Relaxed structures: P6/mmm YCu5(10-10) on I41/amd TiO2(101)

4 cells of YCu5(10-10) on 4 of TiO2(101), with [0001] along [13-1]; the film is strained by +1.7% and −4.9% in the plane and +2.1% along its normal. The learned potential PET-MAD placed the film on the substrate, for up to three pairs of terminations. DFT then relaxed up to 6 Å on each side of the interface, with the rest of the substrate held and the rest of the film rigid, and the same atoms of each slab alone.

The strained slab of P6/mmm YCu5(10-10) alone (60 Cu and 12 Y atoms), relaxed in r2SCAN+rVV10:
72
Lattice="-5.678 5.1208 0 -9.4633 -5.1208 0 0 0 25.6" pbc="T T F"
Cu -5.811 -2.081 7.029
Cu -8.64 0.47 7.031
Cu -2.483 1.75 7.023
Cu -5.337 4.329 7.025
Y -8.874 -2.719 7.093
Y -2.731 -1.448 7.084
Y -11.713 -0.165 7.062
Y -5.559 1.125 7.075
Cu -3.9 3.049 8.443
Cu -7.208 -0.785 8.47
Cu -1.08 0.471 8.472
Cu -10.076 1.742 8.455
Cu -6.651 -3.049 9.17
Cu -11.111 -2.388 9.159
Cu -4.949 -1.116 9.161
Cu -9.477 -0.506 9.164
Cu -13.952 0.179 9.158
Cu -3.344 0.789 9.156
Cu -7.811 1.466 9.156
Cu -6.161 3.334 9.153
Cu -8.884 -2.728 9.946
Cu -2.714 -1.428 9.937
Cu -11.715 -0.159 9.919
Cu -5.58 1.104 9.929
Cu -7.457 -4.01 11.384
Cu -10.304 -1.439 11.383
Y -7.225 -0.807 11.377
Cu -4.147 -0.16 11.383
Y -1.068 0.477 11.379
Y -10.059 1.757 11.368
Cu -6.986 2.396 11.383
Y -3.914 3.039 11.364
Cu -8.878 -2.723 12.84
Cu -2.727 -1.443 12.84
Cu -11.717 -0.162 12.84
Cu -5.566 1.118 12.84
Cu -6.631 -3.043 13.576
Cu -11.126 -2.403 13.576
Cu -4.975 -1.123 13.576
Cu -9.47 -0.483 13.576
Cu -13.965 0.158 13.576
Cu -3.319 0.798 13.576
Cu -7.814 1.438 13.576
Cu -6.158 3.358 13.576
Cu -7.222 -0.803 14.273
Cu -1.071 0.477 14.273
Cu -10.061 1.757 14.273
Cu -3.91 3.037 14.273
Cu -5.804 -2.083 15.74
Cu -8.643 0.477 15.74
Cu -2.491 1.757 15.74
Cu -5.33 4.318 15.74
Y -8.88 -2.721 15.782
Y -2.729 -1.441 15.782
Y -11.72 -0.161 15.782
Y -5.568 1.119 15.782
Cu -7.225 -0.803 17.315
Cu -1.073 0.477 17.315
Cu -10.064 1.757 17.315
Cu -3.913 3.037 17.315
Cu -6.67 -3.087 17.809
Cu -11.093 -2.364 17.813
Cu -4.942 -1.084 17.813
Cu -9.509 -0.527 17.809
Cu -13.932 0.197 17.813
Cu -3.358 0.754 17.809
Cu -7.781 1.477 17.813
Cu -6.197 3.314 17.809
Cu -8.883 -2.725 18.577
Cu -2.732 -1.445 18.577
Cu -11.722 -0.165 18.577
Cu -5.571 1.116 18.577

The interface (60 Cu, 96 O, 48 Ti and 12 Y atoms), relaxed in r2SCAN+rVV10:
216
Lattice="-5.678 5.1208 0 -9.4633 -5.1208 0 0 0 46.08" pbc="T T F"
O -9.468 -4.171 6.53
O -11.36 0.949 6.53
O -7.575 0.949 6.53
O -3.79 0.949 6.53
O -11.358 -2.058 7.163
O -7.573 -2.058 7.163
O -9.466 3.062 7.163
O -5.68 3.062 7.163
Ti -9.467 -2.56 7.384
Ti -5.682 -2.56 7.384
Ti -7.574 2.561 7.384
Ti -3.789 2.561 7.384
O -13.252 -0.605 7.934
O -9.466 -0.605 7.934
O -5.681 -0.605 7.934
O -1.896 -0.605 7.934
Ti -11.365 -0.228 7.952
Ti -7.579 -0.228 7.952
Ti -3.794 -0.228 7.952
Ti -5.687 4.893 7.952
O -9.465 -3.495 8.893
O -11.358 1.625 8.893
O -7.572 1.625 8.893
O -3.787 1.625 8.893
O -11.357 -0.619 9.991
O -7.572 -0.619 9.991
O -3.787 -0.619 9.991
O -5.679 4.502 9.991
Ti -9.459 -3.983 10.788
Ti -11.352 1.137 10.788
Ti -7.566 1.138 10.788
Ti -3.781 1.138 10.788
O -7.571 -3.581 10.914
O -9.463 1.54 10.914
O -5.678 1.54 10.914
O -1.893 1.54 10.914
O -9.463 -2.102 11.469
O -5.678 -2.102 11.469
O -7.571 3.019 11.469
O -3.785 3.019 11.469
Ti -11.356 -1.735 11.615
Ti -7.571 -1.735 11.615
Ti -3.785 -1.735 11.615
Ti -5.678 3.386 11.615
O -9.463 -5.012 12.349
O -11.356 0.108 12.349
O -7.571 0.108 12.349
O -3.785 0.108 12.349
O -11.356 -2.068 13.52
O -7.571 -2.068 13.52
O -9.463 3.053 13.52
O -5.678 3.053 13.52
Ti -11.356 -0.224 14.253
Ti -7.571 -0.224 14.253
Ti -3.785 -0.224 14.253
Ti -5.678 4.897 14.253
O -13.249 0.143 14.399
O -9.463 0.143 14.399
O -5.678 0.143 14.399
O -1.893 0.143 14.399
O -9.463 -3.501 14.987
O -11.356 1.62 14.987
O -7.571 1.62 14.987
O -3.785 1.62 14.987
Ti -11.356 -3.134 15.133
Ti -7.571 -3.134 15.133
Ti -9.463 1.987 15.133
Ti -5.678 1.987 15.133
O -11.356 -1.291 15.866
O -7.571 -1.291 15.866
O -3.785 -1.291 15.866
O -5.678 3.83 15.866
O -7.571 -3.467 17.037
O -9.463 1.654 17.037
O -5.678 1.654 17.037
O -1.893 1.654 17.037
Ti -11.356 -1.623 17.771
Ti -7.571 -1.623 17.771
Ti -3.785 -1.623 17.771
Ti -5.678 3.498 17.771
O -13.249 -1.256 17.917
O -9.463 -1.256 17.917
O -5.678 -1.256 17.917
O -7.571 3.865 17.917
O -9.463 -4.9 18.504
O -11.356 0.221 18.504
O -7.571 0.22 18.504
O -3.785 0.22 18.504
Ti -13.249 0.588 18.65
Ti -9.463 0.588 18.65
Ti -5.678 0.588 18.65
Ti -1.893 0.588 18.65
O -11.356 -2.69 19.383
O -7.571 -2.69 19.383
O -9.463 2.431 19.383
O -5.678 2.431 19.383
O -13.249 0.255 20.555
O -9.463 0.255 20.555
O -5.678 0.255 20.555
O -1.893 0.255 20.555
Ti -11.356 -3.022 21.288
Ti -7.571 -3.022 21.288
Ti -9.463 2.099 21.288
Ti -5.678 2.099 21.288
O -9.463 -2.669 21.432
O -5.68 -2.673 21.436
O -7.57 2.446 21.441
O -3.784 2.453 21.442
O -11.355 -1.186 22.024
O -7.571 -1.181 21.988
O -3.79 -1.187 22.017
O -5.675 3.934 22.013
Ti -13.248 -0.792 22.107
Ti -9.462 -0.804 22.109
Ti -5.681 -0.808 22.101
Ti -1.892 -0.794 22.101
O -13.256 0.989 22.931
O -9.483 0.99 22.922
O -5.666 0.983 22.921
O -1.877 0.991 22.922
O -9.407 -1.243 24.037
O -5.746 -1.247 24.047
O -7.576 3.886 24.009
O -13.24 -1.223 24.057
Ti -5.656 0.646 24.827
Ti -9.489 0.655 24.843
Ti -13.254 0.621 24.867
Ti -1.881 0.604 24.863
O -9.449 -4.104 24.992
O -11.392 1.048 24.978
O -7.575 0.962 25.005
O -3.761 0.996 24.977
Ti -7.571 2.884 25.508
Ti -9.503 -2.177 25.583
Ti -5.667 -2.152 25.599
O -5.664 2.462 25.618
Ti -3.77 2.944 25.584
O -11.357 -2.681 25.714
O -9.472 2.464 25.656
O -7.587 -2.65 25.833
O -1.858 -0.571 26.375
O -13.213 -0.538 26.439
O -9.616 -0.481 26.376
O -5.558 -0.478 26.404
Cu -7.832 -2.849 27.848
Cu -4.808 0.617 27.867
Cu -10.782 -0.426 27.959
Cu -7.389 3.592 28.085
Cu -13.108 -0.082 28.514
Cu -10.095 -2.711 28.744
Cu -8.592 -0.792 28.825
Cu -2.55 0.608 28.802
Cu -6.931 1.276 28.802
Cu -11.423 1.743 28.833
Cu -5.183 2.92 28.774
Cu -3.968 -1.4 28.899
Cu -12.35 -2.233 29.292
Cu -6.301 -1.075 29.274
Cu -0.215 0.127 29.314
Cu -9.173 1.455 29.39
Y -7.961 -3.012 30.779
Cu -13.849 -1.035 30.826
Y -4.614 0.868 30.816
Cu -11.013 -3.608 30.875
Cu -4.91 -2.357 30.916
Y -10.817 -0.423 30.859
Cu -7.693 0.194 30.883
Y -7.464 3.387 30.891
Cu -9.599 -4.899 32.332
Cu -12.457 -2.346 32.326
Cu -9.134 1.486 32.338
Cu -6.298 -1.065 32.363
Cu -10.198 -2.664 33.063
Cu -4.047 -1.384 33.063
Cu -8.542 -0.744 33.063
Cu -13.037 -0.104 33.063
Cu -2.391 0.536 33.063
Cu -6.886 1.176 33.063
Cu -11.381 1.816 33.063
Cu -5.23 3.097 33.063
Cu -7.951 -2.984 33.799
Cu -10.79 -0.424 33.799
Cu -4.639 0.856 33.799
Cu -7.478 3.417 33.799
Y -9.607 -4.903 35.239
Y -12.447 -2.342 35.239
Cu -9.371 -1.705 35.24
Y -6.295 -1.062 35.239
Cu -3.22 -0.425 35.24
Cu -12.21 0.856 35.24
Y -9.134 1.498 35.239
Cu -6.059 2.136 35.24
Cu -7.951 -2.985 36.685
Cu -10.79 -0.424 36.685
Cu -4.639 0.856 36.685
Cu -7.478 3.416 36.685
Cu -10.195 -2.66 37.439
Cu -4.044 -1.38 37.439
Cu -8.549 -0.752 37.442
Cu -13.034 -0.099 37.439
Cu -2.398 0.528 37.442
Cu -6.883 1.181 37.439
Cu -11.388 1.809 37.442
Cu -5.237 3.089 37.442
Cu -9.607 -4.905 38.147
Cu -12.446 -2.345 38.147
Cu -6.295 -1.065 38.147
Cu -9.134 1.496 38.147
Y -7.95 -2.988 39.522
Y -10.789 -0.428 39.522
Y -4.638 0.852 39.522
Y -7.477 3.413 39.522
Cu -11.029 -3.625 39.59
Cu -4.878 -2.345 39.59
Cu -13.868 -1.065 39.59
Cu -7.717 0.216 39.59

The strained slab of P6/mmm YCu5(10-10) alone (60 Cu and 12 Y atoms), relaxed in r2SCAN+rVV10:
72
Lattice="-5.678 5.1208 0 -9.4633 -5.1208 0 0 0 25.6" pbc="T T F"
Cu -7.96 -2.997 7.03
Cu -10.799 -0.436 7.03
Cu -4.647 0.844 7.03
Cu -7.486 3.404 7.03
Cu -10.179 -2.642 7.761
Cu -4.028 -1.362 7.761
Cu -8.579 -0.791 7.763
Cu -13.018 -0.081 7.761
Cu -2.428 0.489 7.763
Cu -6.867 1.199 7.761
Cu -11.418 1.769 7.763
Cu -5.267 3.049 7.763
Cu -9.615 -4.917 8.247
Cu -12.454 -2.356 8.247
Cu -6.303 -1.076 8.247
Cu -9.142 1.485 8.247
Y -7.959 -2.995 9.813
Y -10.798 -0.435 9.813
Y -4.647 0.846 9.813
Y -7.486 3.406 9.813
Cu -11.034 -3.636 9.856
Cu -4.883 -2.356 9.856
Cu -13.873 -1.076 9.856
Cu -7.722 0.205 9.856
Cu -9.614 -4.915 11.32
Cu -12.453 -2.355 11.32
Cu -6.302 -1.075 11.32
Cu -9.141 1.486 11.32
Cu -10.206 -2.675 12.039
Cu -4.054 -1.395 12.039
Cu -8.55 -0.755 12.039
Cu -13.044 -0.115 12.039
Cu -2.398 0.526 12.039
Cu -6.893 1.166 12.039
Cu -11.388 1.806 12.039
Cu -5.237 3.086 12.039
Cu -7.958 -2.995 12.775
Cu -10.797 -0.435 12.775
Cu -4.646 0.846 12.775
Cu -7.485 3.406 12.775
Y -9.615 -4.913 14.214
Y -12.454 -2.353 14.214
Cu -9.378 -1.716 14.215
Y -6.303 -1.073 14.214
Cu -3.227 -0.435 14.215
Cu -12.217 0.845 14.215
Y -9.142 1.488 14.214
Cu -6.066 2.125 14.215
Cu -7.959 -2.995 15.66
Cu -10.797 -0.435 15.66
Cu -4.646 0.845 15.66
Cu -7.485 3.406 15.66
Cu -10.203 -2.67 16.414
Cu -4.052 -1.39 16.414
Cu -8.557 -0.763 16.417
Cu -13.042 -0.11 16.414
Cu -2.405 0.518 16.417
Cu -6.891 1.17 16.414
Cu -11.396 1.798 16.417
Cu -5.244 3.078 16.417
Cu -9.614 -4.916 17.122
Cu -12.453 -2.356 17.122
Cu -6.302 -1.075 17.122
Cu -9.141 1.485 17.122
Y -7.958 -2.999 18.497
Y -10.797 -0.439 18.497
Y -4.645 0.842 18.497
Y -7.484 3.402 18.497
Cu -11.036 -3.635 18.566
Cu -4.885 -2.355 18.566
Cu -13.875 -1.075 18.566
Cu -7.724 0.205 18.566
